Relaxed surfaces of YPt3 (Pm-3m)

Miller indices refer to the conventional cell with roughly a = 4.1 Å. A slab's termination, or an adsorbate's site, needn't be the most stable one. Unless it was free, the lattice is the bulk crystal's, which may come from another functional.

A (111) slab (12 Pt and 4 Y atoms), relaxed in r2SCAN:
16
Lattice="5.7933 0 0 2.8966 5.0171 0 0 0 22.3953" pbc="T T F"
Y 0 0 7.501
Pt 4.366 2.521 7.72
Pt 7.22 2.521 7.72
Pt 5.793 4.992 7.72
Pt 1.426 0.823 9.999
Pt 4.367 0.823 9.999
Y 5.793 3.345 10.037
Pt 2.897 3.371 9.999
Pt 5.793 1.647 12.396
Y 2.897 1.672 12.359
Pt 4.323 4.194 12.396
Pt 7.264 4.194 12.396
Pt 2.897 0.025 14.675
Pt 1.47 2.496 14.675
Pt 4.324 2.496 14.675
Y 0 0 14.894

A (111) slab with C added as an adsorbate (1 C, 36 Pt and 12 Y atoms), relaxed in r2SCAN with the first 24 atoms held:
49
Lattice="8.6899 5.0171 0 0 10.0343 0 0 0 22.3953" pbc="T T F"
Y 0 0 6.251
Y 2.897 5.017 6.251
Y 5.793 10.034 6.251
Pt 1.427 2.521 6.47
Pt 4.366 2.521 6.47
Pt 0 4.992 6.47
Pt 5.793 4.992 6.47
Pt 1.47 7.538 6.47
Pt 4.324 7.538 6.47
Pt 7.263 7.538 6.47
Pt 2.897 10.01 6.47
Pt 7.22 12.555 6.47
Pt 1.426 0.823 8.749
Pt 2.897 3.371 8.749
Pt 1.471 5.84 8.749
Pt 4.323 5.84 8.749
Pt 7.264 5.84 8.749
Pt 0 8.388 8.749
Pt 5.793 8.388 8.749
Pt 4.367 10.858 8.749
Pt 7.219 10.858 8.749
Y 0 3.345 8.787
Y 5.793 3.345 8.787
Y 2.897 8.362 8.787
Y 2.897 1.674 11.103
Pt 1.47 4.193 11.144
Pt 4.326 4.208 11.146
Pt 7.261 4.207 11.145
Pt 2.908 6.658 11.144
Y 5.793 6.69 11.133
Pt 8.678 6.659 11.145
Pt 1.427 9.21 11.145
Pt 4.377 9.204 11.144
Pt 7.209 9.202 11.146
Pt 5.793 11.682 11.143
Y 8.689 11.706 11.103
Pt 1.503 2.486 13.452
Pt 5.795 4.845 13.468
Pt 0.004 5.073 13.453
Pt 1.39 7.5 13.453
Pt 4.178 7.621 13.463
Pt 7.397 7.612 13.467
Pt 2.891 10.097 13.453
Pt 4.301 12.513 13.452
Pt 7.286 12.509 13.452
Y 2.837 4.983 13.618
Y 0.062 9.999 13.619
Y 5.793 10.102 13.618
C 5.783 6.7 13.988

A (111) slab with CH3 added as an adsorbate (1 C, 3 H, 36 Pt and 12 Y atoms), relaxed in r2SCAN with the first 24 atoms held:
52
Lattice="8.6899 5.0171 0 0 10.0343 0 0 0 22.3953" pbc="T T F"
Y 0 0 6.251
Y 2.897 5.017 6.251
Y 5.793 10.034 6.251
Pt 1.427 2.521 6.47
Pt 4.366 2.521 6.47
Pt 0 4.992 6.47
Pt 5.793 4.992 6.47
Pt 1.47 7.538 6.47
Pt 4.324 7.538 6.47
Pt 7.263 7.538 6.47
Pt 2.897 10.01 6.47
Pt 7.22 12.555 6.47
Pt 1.426 0.823 8.749
Pt 2.897 3.371 8.749
Pt 1.471 5.84 8.749
Pt 4.323 5.84 8.749
Pt 7.264 5.84 8.749
Pt 0 8.388 8.749
Pt 5.793 8.388 8.749
Pt 4.367 10.858 8.749
Pt 7.219 10.858 8.749
Y 0 3.345 8.787
Y 5.793 3.345 8.787
Y 2.897 8.362 8.787
Y 2.893 1.672 11.102
Pt 4.312 4.195 11.13
Pt 7.259 4.193 11.142
Pt 2.885 6.666 11.138
Y 5.787 6.685 11.134
Pt 8.663 6.672 11.148
Pt 1.415 9.221 11.133
Pt 4.36 9.205 11.148
Pt 5.797 11.664 11.141
Y 8.681 11.697 11.105
Pt 1.452 4.189 11.153
Pt 7.19 9.157 11.196
Pt 1.514 2.512 13.424
Pt 5.731 5.013 13.398
Pt 0.012 5.086 13.44
Pt 1.412 7.549 13.42
Pt 4.327 7.517 13.415
Pt 2.891 10.066 13.425
Pt 4.333 12.522 13.418
Pt 7.257 12.546 13.421
Pt 7.328 7.581 13.544
Y 2.876 5.033 13.635
Y 8.672 5.052 13.637
Y 5.79 10.037 13.636
C 7.472 6.934 15.536
H 7.978 5.979 15.783
H 6.487 6.85 15.995
H 8.059 7.701 16.046

A (111) slab with CH3 added as an adsorbate (1 C, 3 H, 36 Pt and 12 Y atoms), relaxed in r2SCAN with the first 24 atoms held:
52
Lattice="8.6899 5.0171 0 0 10.0343 0 0 0 22.3953" pbc="T T F"
Y 0 0 6.251
Y 2.897 5.017 6.251
Y 5.793 10.034 6.251
Pt 1.427 2.521 6.47
Pt 4.366 2.521 6.47
Pt 0 4.992 6.47
Pt 5.793 4.992 6.47
Pt 1.47 7.538 6.47
Pt 4.324 7.538 6.47
Pt 7.263 7.538 6.47
Pt 2.897 10.01 6.47
Pt 7.22 12.555 6.47
Pt 1.426 0.823 8.749
Pt 2.897 3.371 8.749
Pt 1.471 5.84 8.749
Pt 4.323 5.84 8.749
Pt 7.264 5.84 8.749
Pt 0 8.388 8.749
Pt 5.793 8.388 8.749
Pt 4.367 10.858 8.749
Pt 7.219 10.858 8.749
Y 0 3.345 8.787
Y 5.793 3.345 8.787
Y 2.897 8.362 8.787
Y 2.895 1.672 11.101
Pt 4.312 4.196 11.127
Pt 7.262 4.195 11.144
Pt 2.883 6.667 11.138
Y 5.787 6.687 11.13
Pt 8.666 6.668 11.147
Pt 1.415 9.22 11.136
Pt 4.359 9.204 11.149
Pt 5.797 11.664 11.141
Y 8.679 11.698 11.106
Pt 1.45 4.191 11.151
Pt 7.187 9.156 11.202
Pt 1.512 2.513 13.413
Pt 5.712 5.004 13.391
Pt 0.011 5.087 13.439
Pt 1.412 7.55 13.423
Pt 4.325 7.517 13.417
Pt 2.888 10.064 13.427
Pt 4.331 12.518 13.422
Pt 7.255 12.545 13.422
Pt 7.316 7.573 13.533
Y 2.869 5.034 13.637
Y 8.675 5.043 13.649
Y 5.789 10.035 13.639
C 7.532 6.728 15.459
H 7.146 5.704 15.616
H 8.585 6.771 15.779
H 6.958 7.336 16.155
